Relaxed structures from a DFT study of the hcp Ru(0001) / I4/mmm Pt2Si(112) junction

They can include metastable forms and reference structures, such as a clean host or a free molecule. Learned potentials proposed many of the starting structures, and made any amorphous part.

One of the parted halves (40 Pt and 20 Si atoms), relaxed in r2SCAN with the first 24 atoms held:
60
Lattice="7.033 0 0 2.642 13.2261 0 0 0 33" pbc="T T F"
Pt 2.948 0.218 23.284
Si 5.306 1.044 23.283
Pt 0.632 1.871 23.282
Pt 5.366 3.524 23.284
Si 7.725 4.351 23.283
Pt 3.05 5.178 23.282
Pt 7.785 6.831 23.284
Si 3.111 7.657 23.283
Pt 5.469 8.484 23.282
Pt 3.171 10.137 23.284
Si 5.529 10.964 23.283
Pt 7.888 11.791 23.282
Pt 6.53 0.312 25.298
Si 1.856 1.139 25.297
Pt 4.214 1.966 25.296
Pt 1.916 3.619 25.298
Si 4.274 4.445 25.297
Pt 6.633 5.272 25.296
Pt 4.335 6.925 25.298
Si 6.693 7.752 25.297
Pt 2.019 8.579 25.296
Pt 6.753 10.232 25.298
Si 9.112 11.058 25.297
Pt 4.438 11.885 25.296
Si 1.772 1.02 17.264
Si 4.191 4.326 17.264
Si 6.609 7.633 17.264
Si 9.027 10.939 17.264
Pt 6.501 0.154 17.392
Pt 4.074 1.884 17.392
Pt 1.888 3.46 17.393
Pt 6.493 5.19 17.392
Pt 4.307 6.766 17.393
Pt 1.878 8.498 17.393
Pt 6.724 10.074 17.392
Pt 4.297 11.804 17.393
Pt 2.938 0.189 19.318
Si 5.291 1.023 19.252
Pt 0.61 1.857 19.318
Pt 5.357 3.496 19.318
Si 7.71 4.33 19.252
Pt 3.029 5.163 19.318
Pt 7.776 6.802 19.318
Si 3.095 7.636 19.252
Pt 5.447 8.47 19.318
Pt 3.161 10.109 19.318
Si 5.514 10.943 19.252
Pt 7.865 11.776 19.318
Pt 6.452 0.204 21.285
Si 1.779 1.03 21.297
Pt 4.138 1.855 21.286
Pt 1.838 3.51 21.285
Si 4.198 4.336 21.297
Pt 6.557 5.162 21.286
Pt 4.257 6.817 21.285
Si 6.617 7.643 21.297
Pt 1.942 8.468 21.286
Pt 6.675 10.123 21.285
Si 9.035 10.949 21.297
Pt 4.361 11.775 21.286
